Relaxed structures from a DFT study of these cases:
- Sn on Ga's site near the interface of amorphous SiO2 on amorphous InGaZnO4 (model 2)
- Sn on Ga's site with added H near the interface of amorphous SiO2 on amorphous InGaZnO4 (model 2)

They can include metastable forms and reference structures, such as a clean host or a free molecule. Learned potentials proposed many of the starting structures, and made any amorphous part.

A periodic cell (Ga19HIn20O150Si35SnZn20, charge +2), relaxed in HSE06:
246
Lattice="11 0 0 0 11 0 0 0 26.7144" pbc="T T T"
In 0.037 9.062 0.024
O 7.016 1.469 0.147
In 8.415 5.761 0.067
O 3.553 9.079 0.053
Zn 9.073 1.186 0.184
Zn 10.788 3.543 0.584
O 7.267 3.956 0.562
O 6.732 6.904 0.714
Zn 5.917 0.136 0.85
O 6.826 9.462 0.902
Ga 2.604 10.524 1.035
O 9.787 10.575 0.962
Zn 2.745 7.575 1.162
O 9.823 7.871 1.299
Zn 2.426 2.577 1.688
O 4.02 6.276 1.725
O 4.291 0.013 1.755
O 9.608 2.426 1.778
O 1.552 9.172 1.788
O 1.079 4.079 2.006
O 1.695 0.858 2.097
O 9.134 5.363 2.062
In 8.549 9.255 2.216
Zn 10.782 6.591 2.314
Zn 10.627 0.742 2.388
In 7.978 3.455 2.575
In 5.799 6.671 2.579
O 3.525 3.314 3.05
O 1.549 6.832 2.967
In 2.9 5.26 3.172
O 6.7 2.047 3.402
O 7.528 7.666 3.424
Ga 4.655 10.257 3.421
O 9.018 10.807 3.531
O 6.84 5.099 3.64
Ga 1.758 8.585 3.594
O 3.65 8.743 3.735
In 0.143 3.572 3.771
Ga 8.568 6.021 3.789
O 6.439 10.207 3.792
Zn 4.896 2.393 4.005
Zn 2.019 0.755 4.116
O 0.293 1.615 4.252
Ga 7.465 0.679 4.394
O 9.247 4.068 4.37
O 10.116 6.776 4.419
O 3.94 0.605 4.462
O 4.513 6.243 4.453
O 1.052 9.969 4.608
Zn 10.183 0.099 5.111
O 1.605 4.625 5.079
Zn 6.98 8.697 5.097
Ga 5.845 5.164 5.318
Ga 3.826 7.698 5.479
O 8.706 1.341 5.649
O 4.693 3.655 5.618
O 1.905 7.749 5.597
Ga 2.885 3.609 6.044
O 5.108 9.004 6.01
In 0.308 6.345 6.06
O 6.772 6.772 6.125
O 8.359 9.577 6.163
O 6.226 0.966 6.271
O 2.588 1.791 6.335
In 9.102 3.259 6.377
O 7.138 4.254 6.409
Ga 1.22 9.43 6.45
In 4.378 0.054 6.482
O 0.087 10.908 6.877
O 9.66 5.297 7.068
O 4.135 6.676 7.121
Zn 6.212 2.71 7.225
Zn 7.924 0.395 7.27
Ga 1.018 1.409 7.264
O 10.986 2.921 7.261
Ga 7.867 5.822 7.279
O 2.783 9.889 7.316
Zn 5.715 7.788 7.508
O 10.988 8.34 7.526
Ga 9.189 8.861 7.582
O 2.787 4.109 7.839
O 8.078 2.314 8.128
O 1.213 6.19 8.155
Zn 0.695 4.311 8.318
Ga 3.065 5.953 8.357
O 8.417 7.388 8.393
O 4.55 0.551 8.634
Zn 3.447 2.387 8.734
O 8.515 10.126 8.825
O 1.758 1.406 8.967
O 5.373 3.029 8.982
O 7.11 5.392 9.006
O 5.547 8.702 9.138
In 3.66 9.685 9.196
Ga 0.74 7.775 9.283
O 2.711 7.74 9.682
Ga 8.611 2.716 9.812
Ga 5.679 4.617 9.836
Ga 8.754 6.122 9.807
O 3.939 5.462 9.998
Zn 10.002 10.579 10.046
O 9.986 1.536 10.113
In 7.254 8.983 10.238
O 0.58 9.452 10.214
Ga 0.733 2.035 10.306
O 1.164 3.91 10.258
O 9.302 4.386 10.335
O 10.518 6.855 10.386
In 5.343 1.241 10.457
O 3.748 2.522 11.018
O 7.367 2.064 11.1
O 3.622 10.594 11.105
Ga 3.701 7.145 11.229
O 8.008 7.157 11.168
Zn 10.855 4.962 11.43
O 6.285 10.547 11.422
Sn 2.837 4.13 11.514
O 8.906 9.735 11.573
O 5.931 4.672 11.65
O 0.926 1.09 11.824
O 5.36 7.737 11.887
In 1.676 10.174 11.882
In 9.786 7.887 12.297
In 7.907 0.431 12.431
O 3.092 5.845 12.465
O 2.831 8.461 12.453
In 4.713 9.6 12.649
Zn 6.742 3.271 12.669
In 6.797 6.308 12.669
O 1.378 3.725 12.809
O 0.001 6.156 12.962
Zn 1.668 7.194 13.352
O 6.342 1.604 13.545
O 0.325 8.899 13.46
O 7.873 4.626 13.587
In 0.584 1.859 13.695
H 4.417 5.769 13.673
O 8.312 7.402 13.8
O 9.388 0.686 13.868
O 1.582 0.038 14.063
O 10.113 3.359 14.111
O 5.25 5.853 14.196
O 5.049 10.517 14.388
In 0.653 4.795 14.552
Si 5.364 1.04 14.753
O 3.985 1.919 14.849
Si 8.804 4.042 14.766
Si 0.814 9.808 14.756
O 8.162 9.661 15.035
Si 7.929 8.081 15.217
O 1.545 2.993 15.282
O 1.568 6.477 15.309
O 3.804 7.674 15.326
Si 9.201 10.87 15.269
O 6.343 7.898 15.359
Si 5.153 6.866 15.514
O 7.861 3.1 15.635
O 10.614 10.281 15.7
O 9.585 5.126 15.783
O 1.74 9.024 15.783
Si 3.01 2.671 15.904
Si 2.395 7.617 16.123
O 6.147 1.237 16.18
O 3.73 4.079 16.262
O 8.719 0.767 16.485
O 8.626 7.403 16.506
Si 7.566 1.865 16.641
O 5.239 6.069 16.885
Si 9.121 5.99 17.136
O 2.74 1.827 17.233
Si 4.559 4.725 17.484
O 2.662 7.481 17.681
O 7.998 5.119 17.88
O 5.74 3.814 18.038
O 7.785 2.421 18.132
O 10.332 6.267 18.145
O 0.555 0.795 18.337
Si 1.873 1.743 18.584
Si 7.25 3.867 18.607
O 3.571 4.997 18.697
O 1.377 3.18 19.143
Si 2.549 7.918 19.246
O 9.84 9.751 19.285
O 2.967 9.45 19.46
Si 10.782 0.061 19.566
O 2.892 1.073 19.645
Si 10.782 6.562 19.697
O 1.046 7.549 19.662
O 7.357 3.99 20.193
Si 3.729 5.482 20.237
O 3.524 7.073 20.196
O 9.847 1.133 20.351
O 0.102 5.125 20.38
Si 2.567 10.695 20.42
O 9.666 7.421 20.498
Si 1.217 3.948 20.57
Si 9.274 8.989 20.643
O 0.971 10.617 20.585
O 5.184 5.255 20.813
O 2.59 4.676 21.032
O 7.688 9.052 20.987
Si 6.454 4.507 21.437
O 0.914 2.82 21.686
Si 9.364 0.597 21.808
O 9.825 9.994 21.845
O 7.749 0.543 21.915
O 3.248 10.74 21.855
Si 7.221 10.02 22.231
O 5.899 3.246 22.269
O 7.286 5.548 22.303
O 5.631 9.891 22.275
O 10.025 1.519 22.947
Si 4.402 10.662 22.961
Si 0.452 2.271 23.13
O 9.607 5.025 23.388
O 8.833 7.437 23.375
O 4.941 1.097 23.464
Si 8.259 5.925 23.53
Si 5.351 2.638 23.637
O 7.822 9.742 23.718
O 1.395 1.251 23.989
O 0.479 3.51 24.146
O 3.993 3.379 24.177
O 3.838 9.868 24.239
O 0.954 6.022 24.262
Si 8.88 8.701 24.381
Si 10.785 4.914 24.461
O 6.497 2.865 24.77
O 3.264 7.323 24.768
O 10.312 9.221 24.83
O 7.564 5.671 24.934
Si 4.026 8.664 25.284
Si 2.083 6.38 25.358
O 5.616 8.373 25.417
Si 1.236 1.296 25.613
Si 3.497 3.544 25.697
O 8.195 8.203 25.795
O 2.777 4.971 25.902
O 10.253 4.917 26.017
O 10.829 1.871 26.165
O 2.417 2.379 26.226
O 1.558 10.838 26.228
Si 6.393 2.929 26.384
Si 6.761 8.249 26.52
O 1.353 7.17 26.566
O 4.783 3.199 26.673

A periodic cell (Ga19HIn20O150Si35SnZn20, charge +2), relaxed in HSE06:
246
Lattice="11 0 0 0 11 0 0 0 26.7144" pbc="T T T"
In 8.418 5.732 0.038
In 0.053 9.062 0.034
O 7.042 1.442 0.138
O 3.564 9.063 0.078
Zn 9.095 1.178 0.184
O 7.289 3.927 0.535
Zn 10.81 3.536 0.56
O 6.749 6.873 0.727
Zn 5.942 0.108 0.841
O 6.856 9.437 0.904
O 9.807 10.577 0.976
Ga 2.62 10.524 1.052
Zn 2.744 7.57 1.173
O 9.846 7.879 1.316
O 4.319 0.005 1.749
Zn 2.447 2.576 1.674
O 4.036 6.282 1.729
O 9.633 2.435 1.772
O 1.552 9.177 1.794
O 1.103 4.093 1.975
O 9.14 5.358 2.047
O 1.732 0.862 2.117
In 8.568 9.247 2.232
Zn 10.801 6.585 2.307
Zn 10.66 0.74 2.383
In 7.987 3.451 2.555
In 5.812 6.667 2.593
O 3.54 3.322 3.036
O 1.563 6.843 2.98
In 2.916 5.265 3.167
O 6.721 2.038 3.383
O 7.54 7.656 3.45
Ga 4.663 10.258 3.418
O 9.021 10.789 3.546
O 6.85 5.09 3.649
Ga 1.746 8.608 3.604
In 0.137 3.582 3.716
Ga 8.584 6.013 3.779
O 3.637 8.76 3.751
O 6.446 10.19 3.797
Zn 4.92 2.403 3.976
Zn 2.026 0.812 4.189
O 0.265 1.631 4.204
Ga 7.472 0.668 4.386
O 9.254 4.074 4.359
O 10.135 6.764 4.409
O 3.973 0.624 4.451
O 4.526 6.248 4.457
O 1.046 9.996 4.624
Zn 10.21 0.117 5.105
O 1.61 4.632 5.054
Zn 6.993 8.693 5.125
Ga 5.855 5.157 5.328
Ga 3.818 7.706 5.474
O 8.719 1.333 5.633
O 4.706 3.64 5.599
O 1.888 7.775 5.609
Ga 2.877 3.576 6.017
In 0.374 6.315 6.012
O 5.118 8.998 6.006
O 6.264 0.958 6.246
O 2.468 1.778 6.227
O 6.751 6.758 6.18
O 8.365 9.568 6.214
In 9.11 3.237 6.341
In 4.416 0.053 6.447
O 7.171 4.256 6.428
Ga 1.22 9.485 6.473
O 0.082 10.965 6.896
O 9.698 5.322 7.039
O 4.069 6.699 7.112
Zn 6.239 2.689 7.203
Zn 7.956 0.381 7.266
Ga 0.991 1.48 7.337
Ga 7.894 5.831 7.298
O 2.804 9.949 7.279
O 10.939 2.975 7.354
Zn 5.658 7.787 7.53
O 0.034 8.414 7.612
Ga 9.223 8.888 7.636
O 2.848 4.037 7.794
O 8.134 2.275 8.132
O 1.175 6.165 8.248
Ga 3.011 5.823 8.27
O 8.466 7.384 8.401
Zn 0.091 4.528 8.463
O 4.568 0.634 8.576
Zn 3.448 2.427 8.777
O 8.538 10.139 8.884
O 1.747 1.435 9.03
O 5.466 3.051 8.957
O 7.214 5.365 9.057
O 5.573 8.79 9.109
In 3.683 9.803 9.163
Ga 0.781 7.894 9.336
O 2.693 7.955 9.645
Ga 8.716 2.734 9.784
Ga 5.715 4.658 9.767
O 4.031 5.54 9.844
Ga 8.788 6.198 9.844
O 9.595 4.455 10.002
Zn 9.994 10.638 10.107
O 10.076 1.598 10.262
In 7.232 9.014 10.293
O 0.584 9.575 10.307
In 5.407 1.315 10.405
Ga 0.841 2.16 10.422
O 1.324 3.97 10.543
O 10.524 6.992 10.466
O 3.776 2.543 10.898
O 7.448 2.183 11.104
O 3.671 10.687 11.087
O 7.955 7.128 11.219
Ga 3.604 7.415 11.187
Zn 0.079 5.211 11.337
Sn 3.222 4.322 11.433
O 6.303 10.642 11.407
O 8.875 9.76 11.647
O 5.639 4.658 11.651
O 5.311 7.855 11.821
In 1.735 10.347 11.881
O 1.08 1.319 12.005
O 2.652 6.108 12.009
In 7.907 0.512 12.434
In 9.704 7.872 12.421
O 2.809 8.645 12.533
Zn 6.696 3.353 12.651
In 6.628 6.343 12.718
In 4.716 9.699 12.673
O 0.019 6.053 13.037
O 2.455 3.842 13.239
O 7.984 4.621 13.392
Zn 1.665 7.243 13.366
O 6.273 1.678 13.485
H 2.929 3.089 13.617
O 0.209 8.734 13.64
O 8.188 7.405 13.834
O 9.37 0.71 13.944
In 0.374 1.649 13.895
O 10.273 3.436 13.91
O 1.517 10.903 14.061
O 5.469 5.869 14.301
O 5.104 10.575 14.417
Si 8.919 4.077 14.589
In 0.844 4.752 14.561
Si 5.352 1.119 14.736
Si 0.774 9.694 14.834
O 3.908 1.916 14.85
O 8.178 9.65 15.014
O 1.439 2.837 15.342
O 1.673 6.455 15.302
O 3.874 7.737 15.315
Si 7.906 8.08 15.277
Si 9.178 10.844 15.339
O 8.055 3.026 15.429
Si 5.209 6.85 15.521
O 9.634 5.104 15.699
O 6.373 7.953 15.669
O 10.626 10.338 15.758
O 1.719 8.975 15.881
Si 2.933 2.583 15.979
O 6.147 1.413 16.128
Si 2.493 7.598 16.13
O 3.568 4.015 16.348
O 8.65 0.727 16.539
O 8.804 7.435 16.454
Si 7.614 1.949 16.557
O 5.064 6.077 16.922
Si 9.165 5.975 17.054
O 2.713 1.685 17.269
Si 4.467 4.713 17.5
O 7.928 5.212 17.742
O 2.712 7.422 17.695
O 7.849 2.571 18.012
O 5.706 3.819 17.973
O 10.341 6.142 18.126
O 0.528 0.727 18.376
Si 7.216 3.966 18.514
Si 1.849 1.661 18.633
O 3.538 4.917 18.774
O 1.376 3.118 19.153
Si 2.536 7.859 19.249
O 9.807 9.688 19.303
O 2.953 9.39 19.48
O 1.014 7.505 19.613
Si 10.757 10.986 19.6
O 2.863 1.008 19.703
Si 10.77 6.494 19.672
O 7.328 4.079 20.101
Si 3.692 5.43 20.3
O 3.459 7.015 20.252
O 9.827 1.063 20.382
O 0.103 5.073 20.381
O 9.646 7.346 20.475
Si 2.542 10.615 20.456
Si 1.202 3.887 20.582
O 0.946 10.531 20.613
Si 9.251 8.91 20.657
O 5.146 5.242 20.892
O 7.667 8.972 21.014
O 2.565 4.599 21.093
Si 6.468 4.512 21.409
O 0.869 2.747 21.677
Si 9.349 0.524 21.838
O 7.734 0.472 21.937
O 9.802 9.916 21.864
O 3.22 10.653 21.893
O 5.981 3.218 22.241
O 7.324 5.543 22.267
O 5.615 9.83 22.293
Si 7.204 9.95 22.25
O 10.013 1.446 22.978
Si 4.401 10.631 22.971
Si 0.433 2.218 23.135
O 4.948 1.085 23.402
O 9.63 4.995 23.366
O 8.876 7.405 23.381
Si 8.283 5.897 23.508
Si 5.39 2.615 23.597
O 7.803 9.681 23.742
O 1.399 1.213 23.987
O 4.038 3.368 24.147
O 0.482 3.473 24.134
O 0.978 5.991 24.258
O 3.869 9.887 24.293
Si 10.803 4.887 24.442
Si 8.891 8.665 24.392
O 6.527 2.813 24.746
O 3.268 7.328 24.772
O 10.309 9.217 24.848
O 7.572 5.63 24.902
Si 4.039 8.655 25.309
Si 2.101 6.363 25.357
O 5.626 8.344 25.44
Si 1.259 1.279 25.61
Si 3.53 3.526 25.666
O 8.212 8.138 25.802
O 2.814 4.955 25.88
O 10.262 4.901 25.996
O 10.855 1.856 26.167
O 2.445 2.366 26.2
O 1.577 10.826 26.241
Si 6.418 2.895 26.359
Si 6.78 8.217 26.532
O 4.811 3.174 26.647
O 1.364 7.141 26.571

A periodic cell (Ga19HIn20O150Si35SnZn20, charge +1, net moment 1 μB), relaxed in HSE06:
246
Lattice="11 0 0 0 11 0 0 0 26.7144" pbc="T T T"
In 0.032 9.063 0.037
O 7.009 1.473 0.132
In 8.417 5.773 0.084
O 3.54 9.079 0.051
Zn 9.07 1.183 0.187
Zn 10.774 3.544 0.594
O 7.259 3.963 0.559
O 6.723 6.913 0.71
Zn 5.921 0.152 0.873
O 6.825 9.473 0.898
Ga 2.596 10.53 1.047
O 9.785 10.573 0.964
Zn 2.734 7.574 1.172
O 9.803 7.862 1.29
Zn 2.411 2.574 1.706
O 4.018 6.272 1.712
O 4.289 0.011 1.752
O 9.583 2.418 1.752
O 1.536 9.176 1.783
O 1.066 4.069 2.011
O 1.699 0.857 2.111
O 9.13 5.356 2.059
In 8.538 9.255 2.227
Zn 10.767 6.601 2.335
Zn 10.619 0.747 2.402
In 7.969 3.446 2.579
In 5.79 6.666 2.582
O 1.552 6.84 2.939
O 3.547 3.326 3.018
In 2.899 5.262 3.172
O 6.692 2.029 3.387
O 7.527 7.653 3.418
Ga 4.655 10.249 3.418
O 9.004 10.807 3.53
O 6.83 5.089 3.634
Ga 1.754 8.588 3.599
O 3.649 8.736 3.712
In 0.144 3.587 3.797
Ga 8.561 6.005 3.797
O 6.442 10.194 3.773
Zn 4.89 2.388 4
Zn 2.015 0.786 4.173
O 0.256 1.614 4.215
Ga 7.444 0.675 4.417
O 9.231 4.069 4.361
O 4.512 6.24 4.439
O 10.12 6.766 4.401
O 3.958 0.597 4.46
O 1.046 9.98 4.603
Zn 10.169 0.088 5.11
O 1.614 4.638 5.058
Zn 6.983 8.688 5.096
Ga 5.835 5.155 5.32
Ga 3.822 7.693 5.472
O 8.71 1.345 5.646
O 4.681 3.645 5.602
O 1.904 7.753 5.564
Ga 2.874 3.601 6.037
O 5.113 8.992 5.991
In 0.3 6.359 6.071
O 6.769 6.765 6.115
O 8.373 9.572 6.141
O 6.246 0.955 6.242
O 2.507 1.785 6.215
In 9.092 3.264 6.38
O 7.125 4.249 6.407
Ga 1.215 9.435 6.444
In 4.398 0.034 6.479
O 0.075 10.906 6.874
O 9.646 5.303 7.048
O 4.132 6.662 7.098
Ga 1.004 1.416 7.249
Zn 6.214 2.696 7.231
O 10.986 2.937 7.23
Zn 7.943 0.401 7.278
Ga 7.858 5.822 7.283
O 2.787 9.876 7.293
Zn 5.706 7.777 7.505
O 10.989 8.324 7.498
Ga 9.191 8.859 7.573
O 2.796 4.09 7.83
O 8.082 2.313 8.126
O 1.22 6.18 8.128
Zn 0.699 4.303 8.321
Ga 3.075 5.945 8.355
O 8.417 7.392 8.39
O 4.549 0.55 8.602
Zn 3.46 2.406 8.79
O 8.522 10.128 8.809
O 1.77 1.405 8.934
O 5.389 3.03 8.979
O 7.122 5.393 9.006
O 5.548 8.704 9.124
In 3.652 9.681 9.188
Ga 0.752 7.764 9.277
O 2.713 7.722 9.668
Ga 8.627 2.707 9.815
Ga 5.689 4.616 9.839
Ga 8.767 6.118 9.807
O 3.96 5.472 9.99
Zn 10.016 10.569 10.032
O 10.008 1.525 10.075
O 1.166 3.896 10.237
In 7.262 8.973 10.229
O 0.602 9.451 10.184
Ga 0.752 2.021 10.293
O 9.308 4.379 10.335
O 10.532 6.843 10.374
In 5.35 1.213 10.456
O 3.741 2.508 10.993
O 7.404 2.052 11.113
O 3.632 10.589 11.098
Ga 3.708 7.127 11.224
O 8.023 7.151 11.174
Zn 10.863 4.944 11.432
O 6.308 10.522 11.433
Sn 2.823 4.115 11.528
O 8.938 9.729 11.566
O 5.949 4.662 11.653
O 0.936 1.079 11.819
O 5.365 7.718 11.893
In 1.683 10.161 11.873
In 9.793 7.886 12.3
In 7.936 0.418 12.427
O 3.091 5.839 12.485
O 2.839 8.455 12.451
In 4.727 9.592 12.642
Zn 6.758 3.254 12.657
In 6.806 6.301 12.666
O 1.295 3.732 12.777
O 10.99 6.164 12.968
Zn 1.67 7.188 13.343
O 0.345 8.9 13.475
O 6.388 1.594 13.576
O 7.878 4.623 13.598
In 0.552 1.853 13.686
H 4.425 5.77 13.679
O 8.306 7.42 13.819
O 9.427 0.667 13.879
O 1.568 0.061 14.099
O 10.101 3.344 14.189
O 5.258 5.844 14.207
O 5.052 10.51 14.394
In 0.642 4.8 14.542
Si 5.391 1.026 14.762
Si 8.785 4.052 14.795
Si 0.821 9.81 14.771
O 4.022 1.921 14.86
O 8.143 9.683 15.073
O 1.579 3.008 15.247
Si 7.916 8.097 15.23
O 1.538 6.484 15.333
O 3.796 7.646 15.337
Si 9.216 10.867 15.284
O 6.33 7.911 15.377
Si 5.157 6.859 15.518
O 7.824 3.135 15.677
O 10.606 10.233 15.728
O 9.558 5.149 15.803
O 1.765 9.04 15.799
Si 3.026 2.673 15.888
Si 2.386 7.615 16.129
O 6.167 1.209 16.202
O 3.746 4.077 16.273
O 8.757 0.805 16.483
O 8.6 7.422 16.534
Si 7.573 1.868 16.654
O 5.259 6.066 16.895
O 2.733 1.834 17.221
Si 9.105 6.008 17.151
Si 4.571 4.726 17.489
O 2.661 7.482 17.691
O 8 5.129 17.917
O 5.742 3.814 18.067
O 7.787 2.416 18.153
O 10.323 6.286 18.156
O 0.554 0.8 18.337
Si 1.873 1.749 18.573
Si 7.255 3.865 18.623
O 3.576 5.005 18.699
O 1.378 3.184 19.141
Si 2.549 7.922 19.25
O 9.843 9.754 19.291
O 2.97 9.453 19.47
Si 10.784 0.067 19.566
O 2.892 1.078 19.635
Si 10.782 6.571 19.703
O 1.047 7.558 19.676
O 7.362 3.984 20.212
Si 3.732 5.487 20.238
O 3.522 7.077 20.204
O 9.845 1.138 20.349
O 0.107 5.131 20.381
Si 2.568 10.704 20.419
O 9.67 7.427 20.514
Si 1.22 3.952 20.568
Si 9.277 8.995 20.65
O 0.973 10.627 20.587
O 5.188 5.263 20.816
O 2.594 4.676 21.032
O 7.689 9.06 20.989
Si 6.451 4.508 21.445
O 0.916 2.821 21.683
Si 9.364 0.605 21.808
O 9.826 10.003 21.849
O 7.748 0.55 21.912
O 3.253 10.758 21.852
Si 7.221 10.028 22.233
O 5.884 3.247 22.267
O 7.278 5.547 22.319
O 5.631 9.899 22.275
O 10.023 1.53 22.944
Si 4.401 10.667 22.965
Si 0.452 2.277 23.13
O 9.608 5.035 23.387
O 8.823 7.446 23.374
O 4.943 1.098 23.474
Si 8.258 5.931 23.539
Si 5.343 2.643 23.642
O 7.825 9.754 23.718
O 1.393 1.254 23.986
O 0.481 3.52 24.139
O 3.983 3.38 24.175
O 3.829 9.866 24.232
O 0.953 6.027 24.257
Si 8.877 8.707 24.385
Si 10.784 4.92 24.463
O 6.494 2.881 24.765
O 3.264 7.326 24.761
O 10.311 9.22 24.833
O 7.572 5.678 24.945
Si 4.018 8.667 25.287
Si 2.081 6.387 25.356
O 5.61 8.383 25.415
Si 1.233 1.3 25.614
Si 3.489 3.546 25.698
O 8.185 8.212 25.791
O 2.773 4.977 25.895
O 10.252 4.919 26.015
O 10.823 1.875 26.151
O 2.41 2.385 26.22
O 1.558 10.845 26.228
Si 6.391 2.936 26.382
Si 6.754 8.258 26.522
O 1.349 7.177 26.558
O 4.78 3.202 26.665

A periodic cell (Ga20In20O150Si35Zn20), relaxed in r2SCAN:
245
Lattice="11 0 0 0 11 0 0 0 26.7144" pbc="T T T"
In 0.03 9.058 0.043
In 8.464 5.86 0.117
O 3.529 9.083 0.082
Zn 9.073 1.186 0.223
O 7.034 1.504 0.165
Zn 10.77 3.545 0.607
O 7.272 4.008 0.557
O 6.715 6.956 0.714
O 6.816 9.525 0.9
Zn 5.94 0.228 0.973
O 9.78 10.562 0.984
Ga 2.587 10.532 1.069
Zn 2.713 7.576 1.2
O 9.755 7.81 1.251
Zn 2.404 2.559 1.712
O 3.998 6.252 1.67
O 4.276 0.036 1.775
O 9.595 2.423 1.784
O 1.492 9.185 1.79
O 1.072 4.075 2.011
O 1.678 0.854 2.131
O 9.14 5.347 2.09
In 8.515 9.249 2.245
Zn 10.751 6.596 2.346
Zn 10.612 0.733 2.438
In 7.949 3.453 2.578
In 5.769 6.665 2.572
O 1.538 6.846 2.92
O 3.577 3.32 2.974
In 2.881 5.248 3.161
O 6.669 2.005 3.361
O 7.522 7.652 3.432
Ga 4.643 10.254 3.442
O 9.001 10.816 3.542
O 6.813 5.085 3.635
Ga 1.702 8.596 3.613
O 3.611 8.744 3.676
O 6.444 10.194 3.749
In 0.117 3.595 3.797
Ga 8.549 5.999 3.83
Zn 4.881 2.39 4.008
Zn 2.002 0.81 4.21
O 0.234 1.619 4.235
Ga 7.424 0.678 4.439
O 9.202 4.081 4.384
O 4.508 6.259 4.395
O 10.118 6.785 4.396
O 3.947 0.61 4.471
O 1.009 10.008 4.608
O 1.612 4.644 5.043
Zn 10.143 0.085 5.138
Zn 6.966 8.691 5.106
Ga 5.802 5.17 5.329
Ga 3.8 7.725 5.422
O 1.87 7.774 5.533
O 4.648 3.652 5.584
O 8.694 1.351 5.658
O 5.092 9.03 5.948
Ga 2.849 3.604 6.056
In 0.277 6.372 6.097
O 6.753 6.783 6.123
O 8.366 9.572 6.131
O 6.23 0.968 6.245
O 2.484 1.78 6.202
In 9.076 3.278 6.409
O 7.085 4.255 6.408
In 4.359 0.08 6.522
Ga 1.176 9.445 6.457
O 0.046 10.922 6.899
O 9.616 5.328 7.042
O 4.108 6.673 6.987
O 0.001 2.973 7.22
Zn 7.925 0.41 7.312
Ga 0.992 1.428 7.272
Zn 6.194 2.703 7.264
Ga 7.83 5.834 7.312
O 2.759 9.877 7.283
Zn 5.654 7.8 7.482
O 10.945 8.313 7.479
Ga 9.139 8.853 7.596
O 2.796 4.119 7.835
O 8.065 2.316 8.119
O 1.213 6.177 8.11
Ga 3.096 5.996 8.313
Zn 0.707 4.305 8.379
O 8.362 7.402 8.444
O 4.513 0.556 8.642
O 8.47 10.135 8.811
O 1.775 1.399 8.94
Zn 3.402 2.53 8.923
O 5.374 3.012 8.999
O 7.22 5.271 9.011
O 5.519 8.743 9.076
In 3.602 9.701 9.212
Ga 0.734 7.751 9.28
O 2.676 7.752 9.6
O 4.238 5.721 9.75
Ga 8.597 2.703 9.823
Ga 5.709 4.611 9.851
Ga 8.774 6.072 9.857
O 9.973 1.495 10.032
Zn 9.978 10.545 10.034
O 0.584 9.463 10.128
O 1.154 3.841 10.239
Ga 0.719 1.999 10.298
O 9.356 4.332 10.342
In 7.197 8.896 10.268
O 10.523 6.828 10.377
In 5.244 1.238 10.533
O 3.67 2.652 10.992
O 7.357 2.019 11.084
Ga 3.738 7.005 11.117
O 3.602 10.616 11.136
O 8.002 7.082 11.225
O 6.25 10.506 11.434
Zn 10.89 4.886 11.473
O 8.894 9.678 11.545
Ga 2.609 3.971 11.621
O 5.999 4.635 11.641
O 0.87 1.008 11.795
O 5.362 7.702 11.82
In 1.641 10.097 11.875
O 2.806 5.727 12.085
In 7.909 0.382 12.4
In 9.739 7.827 12.368
O 2.828 8.38 12.395
Zn 6.794 3.259 12.665
In 4.679 9.51 12.663
O 1.169 3.655 12.764
In 6.746 6.26 12.757
O 10.934 6.12 13
Zn 1.714 7.025 13.218
O 8.087 4.56 13.438
O 0.324 8.897 13.419
O 6.433 1.581 13.564
In 0.556 1.796 13.686
O 9.471 0.64 13.79
O 8.241 7.498 13.882
O 1.637 0.007 14.051
O 10.137 3.232 14.416
O 5.688 5.785 14.43
O 5.099 10.484 14.371
In 0.644 4.737 14.564
Si 0.855 9.768 14.723
Si 5.449 0.994 14.759
Si 8.798 4.055 14.784
O 4.09 1.89 14.882
O 8.163 9.768 15.12
O 1.655 2.962 15.215
O 3.874 7.555 15.238
Si 9.276 10.92 15.245
O 1.592 6.419 15.254
Si 7.884 8.183 15.304
Si 5.29 6.833 15.544
O 7.726 3.231 15.649
O 6.321 8.073 15.614
O 1.804 8.965 15.716
O 10.669 10.273 15.688
O 9.527 5.201 15.776
Si 3.093 2.675 15.884
Si 2.472 7.548 16.025
O 6.251 1.162 16.191
O 3.786 4.09 16.26
O 8.879 0.957 16.39
Si 7.617 1.927 16.61
O 8.662 7.502 16.567
O 5.202 6.157 17.016
Si 9.112 6.054 17.133
O 2.788 1.854 17.237
Si 4.582 4.754 17.49
O 2.672 7.451 17.616
O 8.004 5.188 17.925
O 7.838 2.462 18.12
O 5.76 3.829 18.059
O 10.354 6.272 18.137
O 0.583 0.805 18.324
Si 1.905 1.76 18.569
Si 7.274 3.9 18.603
O 3.561 4.925 18.713
O 1.385 3.183 19.154
Si 2.574 7.906 19.168
O 9.84 9.77 19.279
O 2.981 9.447 19.407
Si 10.803 0.072 19.547
O 2.905 1.076 19.648
O 1.075 7.556 19.639
Si 10.805 6.572 19.678
O 3.55 7.071 20.135
O 7.374 3.994 20.205
Si 3.737 5.477 20.221
O 9.879 1.149 20.349
O 0.114 5.138 20.388
Si 2.582 10.677 20.389
O 9.695 7.434 20.5
Si 1.231 3.96 20.575
Si 9.29 8.998 20.641
O 0.984 10.598 20.566
O 5.191 5.269 20.825
O 7.7 9.057 20.996
O 2.597 4.697 21.055
Si 6.46 4.509 21.439
O 0.93 2.825 21.694
Si 9.379 0.611 21.8
O 9.84 10.006 21.847
O 3.259 10.708 21.833
O 7.758 0.558 21.895
Si 7.228 10.036 22.231
O 5.891 3.245 22.268
O 7.282 5.54 22.338
O 5.639 9.893 22.299
O 10.028 1.533 22.95
Si 4.391 10.661 22.966
Si 0.462 2.278 23.137
O 9.616 5.034 23.397
O 8.825 7.453 23.379
O 4.924 1.104 23.461
Si 5.343 2.646 23.643
Si 8.265 5.933 23.554
O 7.84 9.778 23.718
O 1.398 1.247 23.996
O 3.985 3.388 24.188
O 0.496 3.518 24.155
O 3.802 9.881 24.245
O 0.958 6.035 24.264
Si 8.883 8.722 24.384
Si 10.794 4.921 24.475
O 6.499 2.877 24.769
O 3.264 7.333 24.79
O 10.326 9.227 24.827
O 7.596 5.694 24.975
Si 4.006 8.687 25.309
Si 2.078 6.389 25.377
O 5.604 8.423 25.413
Si 1.231 1.294 25.626
Si 3.491 3.546 25.717
O 8.178 8.25 25.794
O 2.76 4.972 25.914
O 10.27 4.923 26.032
O 10.817 1.872 26.166
O 2.415 2.374 26.235
O 1.552 10.836 26.241
Si 6.408 2.966 26.391
Si 6.744 8.308 26.528
O 1.333 7.178 26.576
O 4.791 3.214 26.677
